Relaxed crystal structures

LiMgP (F-43m), relaxed in PBE:
{"group": "F-43m", "cell": {"a": 6.009}, "sites": [["Mg", "4a", 0, 0, 0], ["Li", "4b", 0.5, 0.5, 0.5], ["P", "4c", 0.25, 0.25, 0.25]]}

KLi2P (Pmmn), relaxed in PBE:
{"group": "Pmmn", "origin": 2, "cell": {"a": 4.326, "b": 6.539, "c": 6.216}, "sites": [["P", "2a", 0.25, 0.25, 0.1547], ["Li", "4e", 0.25, 0.5561, 0.9074], ["K", "2b", 0.25, 0.75, 0.4059]]}

Li3AlP2 (Ibam), relaxed in PBE:
{"group": "Ibam", "cell": {"a": 5.869, "b": 11.648, "c": 5.828}, "sites": [["Al", "4a", 0, 0, 0.25], ["Li", "4b", 0.5, 0, 0.25], ["Li", "8g", 0, 0.2546, 0.25], ["P", "8j", 0.228, 0.1174, 0]]}

Li3AlP2 (I-42d), no spin, relaxed in PBE:
{"group": "I-42d", "cell": {"a": 5.844, "c": 11.406}, "sites": [["Al", "4a", 0, 0, 0], ["Li", "4b", 0, 0, 0.5], ["Li", "8c", 0, 0, 0.259], ["P", "8d", 0.2244, 0.25, 0.125]]}

Li3GaP2 (Ibam), relaxed in PBE:
{"group": "Ibam", "cell": {"a": 5.874, "b": 11.672, "c": 5.891}, "sites": [["Ga", "4a", 0, 0, 0.25], ["Li", "4b", 0.5, 0, 0.25], ["Li", "8g", 0, 0.2523, 0.25], ["P", "8j", 0.2308, 0.1187, 0]]}

Li3GaP2 (I-42d), no spin, relaxed in PBE:
{"group": "I-42d", "cell": {"a": 5.863, "c": 11.452}, "sites": [["Ga", "4a", 0, 0, 0], ["Li", "4b", 0, 0, 0.5], ["Li", "8c", 0, 0, 0.2562], ["P", "8d", 0.2294, 0.25, 0.125]]}
